Relaxed structures from a DFT study of CH3 adsorbed on Ru(0001) precovered with 6.9 CH3 per nm²

They can include metastable forms and reference structures, such as a clean host or a free molecule. Learned potentials proposed many of the starting structures, and made any amorphous part.

A slab (C8H24Ru64), relaxed in rev-vdW-DF2 with the first 32 atoms held:
96
Lattice="10.8425 0 0 -5.4212 9.3898 0 0 0 22.5" pbc="T T F"
Ru 0 1.565 6
Ru 2.711 1.565 6
Ru 5.421 1.565 6
Ru 8.132 1.565 6
Ru -1.355 3.912 6
Ru 1.355 3.912 6
Ru 4.066 3.912 6
Ru 6.777 3.912 6
Ru -2.711 6.26 6
Ru 0 6.26 6
Ru 2.711 6.26 6
Ru 5.421 6.26 6
Ru -4.066 8.607 6
Ru -1.355 8.607 6
Ru 1.355 8.607 6
Ru 4.066 8.607 6
Ru 1.355 0.783 8.138
Ru 4.066 0.783 8.138
Ru 6.777 0.783 8.138
Ru 9.487 0.783 8.138
Ru 0 3.13 8.138
Ru 2.711 3.13 8.138
Ru 5.421 3.13 8.138
Ru 8.132 3.13 8.138
Ru -1.355 5.477 8.138
Ru 1.355 5.477 8.138
Ru 4.066 5.477 8.138
Ru 6.777 5.477 8.138
Ru -2.711 7.825 8.138
Ru 0 7.825 8.138
Ru 2.711 7.825 8.138
Ru 5.421 7.825 8.138
Ru 2.711 1.559 10.245
Ru 6.777 3.907 10.245
Ru 0.001 6.254 10.245
Ru 4.066 8.602 10.245
Ru 0.006 1.571 10.267
Ru 5.436 1.559 10.27
Ru 8.138 1.565 10.26
Ru -1.34 3.907 10.269
Ru 1.362 3.912 10.26
Ru 4.072 3.918 10.267
Ru -2.705 6.266 10.267
Ru 2.726 6.254 10.27
Ru 5.428 6.26 10.26
Ru -4.051 8.602 10.269
Ru -1.349 8.607 10.26
Ru 1.362 8.613 10.267
Ru 9.492 0.747 12.319
Ru 1.382 0.798 12.329
Ru 4.041 0.8 12.324
Ru 2.715 3.095 12.319
Ru 5.448 3.145 12.329
Ru 8.107 3.147 12.324
Ru 6.781 5.442 12.319
Ru -1.329 5.493 12.329
Ru 1.33 5.494 12.324
Ru 0.004 7.79 12.319
Ru 2.737 7.84 12.33
Ru 5.396 7.842 12.324
Ru 6.757 0.766 12.38
Ru -0.02 3.114 12.38
Ru 4.046 5.461 12.38
Ru -2.731 7.809 12.38
C 2.745 1.58 14.046
C 6.811 3.923 14.045
C 0.032 6.273 14.045
C 4.1 8.618 14.045
H 5.906 3.402 14.449
H -0.875 5.753 14.449
H 9.503 0.253 14.488
C 6.626 0.689 14.535
H 1.839 1.06 14.451
H 3.621 1.055 14.497
H 2.727 2.606 14.486
C -0.152 3.039 14.535
H 7.688 3.398 14.496
H 6.792 4.948 14.489
C 3.916 5.382 14.535
H 0.907 5.748 14.497
H 0.013 7.298 14.487
C -2.863 7.734 14.535
H 3.195 8.097 14.45
H 4.977 8.094 14.495
H 5.73 1.201 14.917
H -0.165 2.008 14.919
H -1.048 3.552 14.916
H 3.922 4.351 14.918
H 3.012 5.878 14.917
H -2.876 6.703 14.919
H -3.759 8.247 14.916
H 1.192 9.047 14.918
H 7.51 1.194 14.954
H 0.731 3.545 14.954
H 4.791 5.903 14.954
H -1.98 8.241 14.954

A slab (C8H24Ru64), relaxed in rev-vdW-DF2 with the first 32 atoms held:
96
Lattice="10.8425 0 0 -5.4212 9.3898 0 0 0 22.5" pbc="T T F"
Ru 0 1.565 6
Ru 2.711 1.565 6
Ru 5.421 1.565 6
Ru 8.132 1.565 6
Ru -1.355 3.912 6
Ru 1.355 3.912 6
Ru 4.066 3.912 6
Ru 6.777 3.912 6
Ru -2.711 6.26 6
Ru 0 6.26 6
Ru 2.711 6.26 6
Ru 5.421 6.26 6
Ru -4.066 8.607 6
Ru -1.355 8.607 6
Ru 1.355 8.607 6
Ru 4.066 8.607 6
Ru 1.355 0.783 8.138
Ru 4.066 0.783 8.138
Ru 6.777 0.783 8.138
Ru 9.487 0.783 8.138
Ru 0 3.13 8.138
Ru 2.711 3.13 8.138
Ru 5.421 3.13 8.138
Ru 8.132 3.13 8.138
Ru -1.355 5.477 8.138
Ru 1.355 5.477 8.138
Ru 4.066 5.477 8.138
Ru 6.777 5.477 8.138
Ru -2.711 7.825 8.138
Ru 0 7.825 8.138
Ru 2.711 7.825 8.138
Ru 5.421 7.825 8.138
Ru -0.01 1.554 10.27
Ru 2.719 1.56 10.254
Ru 5.426 1.579 10.27
Ru 8.146 1.557 10.257
Ru -1.347 3.907 10.254
Ru 1.36 3.926 10.27
Ru 4.08 3.904 10.257
Ru 6.767 3.901 10.27
Ru 2.701 6.249 10.27
Ru -2.706 6.274 10.27
Ru 0.015 6.252 10.257
Ru 5.43 6.255 10.254
Ru -4.051 8.599 10.257
Ru -1.365 8.597 10.27
Ru 1.364 8.602 10.255
Ru 4.071 8.621 10.27
Ru 1.363 0.811 12.315
Ru 4.11 0.757 12.327
Ru 6.755 0.762 12.315
Ru 0.044 3.105 12.327
Ru 2.689 3.109 12.315
Ru 8.139 3.159 12.315
Ru -1.377 5.457 12.315
Ru 4.073 5.506 12.315
Ru 6.821 5.452 12.327
Ru 2.755 7.8 12.327
Ru 5.4 7.804 12.315
Ru 0.007 7.854 12.315
Ru 9.457 0.8 12.392
Ru 5.391 3.148 12.392
Ru 1.325 5.495 12.392
Ru -2.741 7.842 12.392
C 1.388 2.329 14.04
C -2.679 4.676 14.04
C 4.098 7.024 14.04
C 0.031 9.371 14.04
H 4.557 0.497 14.469
H 6.339 0.503 14.477
C 9.344 0.865 14.54
H 1.379 1.299 14.476
H 0.494 2.846 14.47
H 2.276 2.85 14.476
C 5.279 3.212 14.54
H 8.157 3.647 14.475
H -1.791 5.198 14.475
H 7.269 5.192 14.471
C 1.213 5.561 14.54
H 4.09 5.994 14.476
H 3.204 7.54 14.47
H 4.986 7.545 14.476
C -2.853 7.907 14.54
H 0.022 8.341 14.475
H 10.228 0.35 14.949
H 8.448 0.358 14.929
H 9.343 1.893 14.932
H 4.385 2.701 14.929
H 6.166 2.7 14.947
H 5.274 4.241 14.929
H 2.099 5.048 14.947
H 0.319 5.051 14.929
H 1.208 6.59 14.929
H -3.747 7.396 14.93
H -1.967 7.395 14.947
H -2.858 8.936 14.93

A slab (C8H24Ru64), relaxed in rev-vdW-DF2 with the first 32 atoms held:
96
Lattice="10.8425 0 0 -5.4212 9.3898 0 0 0 22.5" pbc="T T F"
Ru 0 1.565 6
Ru 2.711 1.565 6
Ru 5.421 1.565 6
Ru 8.132 1.565 6
Ru -1.355 3.912 6
Ru 1.355 3.912 6
Ru 4.066 3.912 6
Ru 6.777 3.912 6
Ru -2.711 6.26 6
Ru 0 6.26 6
Ru 2.711 6.26 6
Ru 5.421 6.26 6
Ru -4.066 8.607 6
Ru -1.355 8.607 6
Ru 1.355 8.607 6
Ru 4.066 8.607 6
Ru 1.355 0.783 8.138
Ru 4.066 0.783 8.138
Ru 6.777 0.783 8.138
Ru 9.487 0.783 8.138
Ru 0 3.13 8.138
Ru 2.711 3.13 8.138
Ru 5.421 3.13 8.138
Ru 8.132 3.13 8.138
Ru -1.355 5.477 8.138
Ru 1.355 5.477 8.138
Ru 4.066 5.477 8.138
Ru 6.777 5.477 8.138
Ru -2.711 7.825 8.138
Ru 0 7.825 8.138
Ru 2.711 7.825 8.138
Ru 5.421 7.825 8.138
Ru 8.132 1.559 10.245
Ru 1.356 3.907 10.245
Ru 5.422 6.254 10.245
Ru -1.355 8.602 10.245
Ru 0.015 1.559 10.269
Ru 2.717 1.565 10.26
Ru 5.428 1.571 10.267
Ru -1.349 3.918 10.267
Ru 4.081 3.907 10.27
Ru 6.783 3.912 10.26
Ru -2.695 6.254 10.269
Ru 0.006 6.26 10.26
Ru 2.717 6.266 10.267
Ru -4.06 8.613 10.267
Ru 1.371 8.602 10.269
Ru 4.072 8.607 10.26
Ru 4.071 0.747 12.319
Ru 6.803 0.798 12.329
Ru 9.462 0.799 12.324
Ru 0.026 3.145 12.329
Ru 2.686 3.147 12.324
Ru 8.136 3.095 12.319
Ru 1.36 5.442 12.319
Ru 4.093 5.493 12.329
Ru 6.752 5.494 12.324
Ru -2.684 7.84 12.329
Ru -0.025 7.842 12.324
Ru 5.426 7.79 12.319
Ru 1.335 0.766 12.38
Ru 5.401 3.114 12.38
Ru -1.375 5.461 12.38
Ru 2.691 7.809 12.38
C 8.166 1.577 14.046
C 1.39 3.925 14.046
C 5.456 6.272 14.046
C -1.321 8.62 14.046
H 4.083 0.256 14.487
C 1.203 0.69 14.535
H 7.26 1.057 14.451
H 9.043 1.052 14.496
H 8.149 2.602 14.487
C 5.269 3.037 14.535
H 0.483 3.405 14.45
H 2.266 3.4 14.496
H 1.372 4.95 14.488
C -1.508 5.385 14.535
H 6.332 5.746 14.496
H 4.549 5.752 14.451
H 5.438 7.297 14.488
C 2.559 7.732 14.535
H -2.227 8.101 14.451
H -0.445 8.095 14.496
H 0.308 1.204 14.916
H 5.258 2.006 14.918
H 4.373 3.548 14.916
H -1.521 4.354 14.918
H -2.403 5.898 14.916
H 2.546 6.701 14.918
H 1.663 8.243 14.916
H -4.233 9.049 14.918
H 2.087 1.195 14.954
H 6.153 3.543 14.954
H -0.624 5.89 14.954
H 3.442 8.238 14.954

A slab (C8H24Ru64), relaxed in rev-vdW-DF2 with the first 32 atoms held:
96
Lattice="10.8425 0 0 -5.4212 9.3898 0 0 0 22.5" pbc="T T F"
Ru 0 1.565 6
Ru 2.711 1.565 6
Ru 5.421 1.565 6
Ru 8.132 1.565 6
Ru -1.355 3.912 6
Ru 1.355 3.912 6
Ru 4.066 3.912 6
Ru 6.777 3.912 6
Ru -2.711 6.26 6
Ru 0 6.26 6
Ru 2.711 6.26 6
Ru 5.421 6.26 6
Ru -4.066 8.607 6
Ru -1.355 8.607 6
Ru 1.355 8.607 6
Ru 4.066 8.607 6
Ru 1.355 0.783 8.138
Ru 4.066 0.783 8.138
Ru 6.777 0.783 8.138
Ru 9.487 0.783 8.138
Ru 0 3.13 8.138
Ru 2.711 3.13 8.138
Ru 5.421 3.13 8.138
Ru 8.132 3.13 8.138
Ru -1.355 5.477 8.138
Ru 1.355 5.477 8.138
Ru 4.066 5.477 8.138
Ru 6.777 5.477 8.138
Ru -2.711 7.825 8.138
Ru 0 7.825 8.138
Ru 2.711 7.825 8.138
Ru 5.421 7.825 8.138
Ru 2.711 1.559 10.245
Ru 6.777 3.907 10.245
Ru 0.001 6.254 10.245
Ru 4.066 8.602 10.245
Ru 0.006 1.571 10.267
Ru 5.437 1.559 10.27
Ru 8.138 1.565 10.26
Ru -1.34 3.907 10.27
Ru 1.362 3.912 10.26
Ru 4.072 3.918 10.267
Ru -2.704 6.266 10.267
Ru 2.726 6.254 10.269
Ru 5.428 6.259 10.26
Ru -4.051 8.602 10.27
Ru -1.349 8.607 10.26
Ru 1.361 8.613 10.267
Ru 9.492 0.746 12.319
Ru 1.382 0.798 12.329
Ru 4.041 0.799 12.324
Ru 2.715 3.094 12.319
Ru 5.447 3.145 12.329
Ru 8.107 3.147 12.324
Ru 6.781 5.442 12.319
Ru -1.329 5.492 12.33
Ru 1.33 5.494 12.324
Ru 0.004 7.789 12.319
Ru 2.737 7.84 12.329
Ru 5.396 7.842 12.324
Ru 6.756 0.766 12.38
Ru -0.02 3.114 12.38
Ru 4.046 5.461 12.38
Ru -2.732 7.809 12.38
C 2.745 1.578 14.046
C 6.81 3.924 14.045
C 0.034 6.273 14.046
C 4.099 8.619 14.045
H 5.903 3.405 14.449
H 3.194 8.098 14.449
H 9.503 0.253 14.49
C 6.626 0.691 14.535
H 1.84 1.057 14.451
H 3.622 1.052 14.495
H 2.728 2.602 14.489
C -0.156 3.034 14.535
H 7.685 3.399 14.498
H 6.79 4.95 14.486
C 3.915 5.385 14.535
H 0.91 5.748 14.498
H -0.872 5.754 14.452
H 0.017 7.299 14.486
C -2.865 7.732 14.535
H 4.976 8.092 14.493
H 5.731 1.202 14.917
H -0.165 2.003 14.916
H -1.054 3.543 14.915
H 3.904 4.355 14.918
H 3.019 5.896 14.916
H -2.878 6.701 14.919
H -3.761 8.244 14.915
H 1.195 9.05 14.918
H 7.51 1.198 14.954
H 0.725 3.542 14.956
H 4.797 5.893 14.954
H -1.982 8.239 14.955

A slab (C8H24Ru64), relaxed in rev-vdW-DF2 with the first 32 atoms held:
96
Lattice="10.8425 0 0 -5.4212 9.3898 0 0 0 22.5" pbc="T T F"
Ru 0 1.565 6
Ru 2.711 1.565 6
Ru 5.421 1.565 6
Ru 8.132 1.565 6
Ru -1.355 3.912 6
Ru 1.355 3.912 6
Ru 4.066 3.912 6
Ru 6.777 3.912 6
Ru -2.711 6.26 6
Ru 0 6.26 6
Ru 2.711 6.26 6
Ru 5.421 6.26 6
Ru -4.066 8.607 6
Ru -1.355 8.607 6
Ru 1.355 8.607 6
Ru 4.066 8.607 6
Ru 1.355 0.783 8.138
Ru 4.066 0.783 8.138
Ru 6.777 0.783 8.138
Ru 9.487 0.783 8.138
Ru 0 3.13 8.138
Ru 2.711 3.13 8.138
Ru 5.421 3.13 8.138
Ru 8.132 3.13 8.138
Ru -1.355 5.477 8.138
Ru 1.355 5.477 8.138
Ru 4.066 5.477 8.138
Ru 6.777 5.477 8.138
Ru -2.711 7.825 8.138
Ru 0 7.825 8.138
Ru 2.711 7.825 8.138
Ru 5.421 7.825 8.138
Ru 8.132 1.559 10.245
Ru 1.356 3.907 10.245
Ru 5.422 6.254 10.245
Ru -1.355 8.602 10.245
Ru 0.015 1.559 10.27
Ru 2.717 1.565 10.26
Ru 5.427 1.571 10.267
Ru -1.349 3.919 10.267
Ru 4.081 3.907 10.27
Ru 6.783 3.912 10.26
Ru -2.695 6.254 10.269
Ru 0.006 6.26 10.26
Ru 2.717 6.266 10.268
Ru -4.06 8.614 10.267
Ru 1.37 8.602 10.269
Ru 4.072 8.607 10.26
Ru 4.071 0.747 12.319
Ru 6.803 0.798 12.329
Ru 9.462 0.799 12.324
Ru 0.026 3.145 12.329
Ru 2.686 3.147 12.324
Ru 8.136 3.095 12.319
Ru 1.36 5.442 12.319
Ru 4.093 5.492 12.33
Ru 6.752 5.494 12.324
Ru -2.684 7.84 12.329
Ru -0.025 7.842 12.324
Ru 5.426 7.789 12.319
Ru 1.336 0.766 12.38
Ru 5.401 3.113 12.38
Ru -1.375 5.461 12.38
Ru 2.691 7.809 12.38
C 8.165 1.578 14.045
C 1.39 3.925 14.045
C 5.456 6.273 14.045
C -1.32 8.621 14.045
H 0.483 3.405 14.449
H 4.084 0.257 14.486
C 1.204 0.69 14.535
H 7.26 1.058 14.451
H 9.042 1.052 14.494
H 8.148 2.603 14.487
C 5.27 3.037 14.535
H 2.265 3.398 14.497
H 1.372 4.95 14.488
C -1.507 5.385 14.535
H 6.333 5.747 14.493
H 4.551 5.753 14.451
H 5.44 7.297 14.489
C 2.558 7.733 14.535
H -2.226 8.101 14.452
H -0.443 8.096 14.495
H 0.309 1.204 14.916
H 5.263 2.006 14.918
H 4.372 3.545 14.916
H -1.522 4.354 14.918
H -2.401 5.899 14.917
H 2.547 6.702 14.918
H 1.662 8.243 14.916
H -4.233 9.049 14.919
H 2.088 1.194 14.954
H 6.151 3.547 14.954
H -0.622 5.889 14.954
H 3.441 8.24 14.954
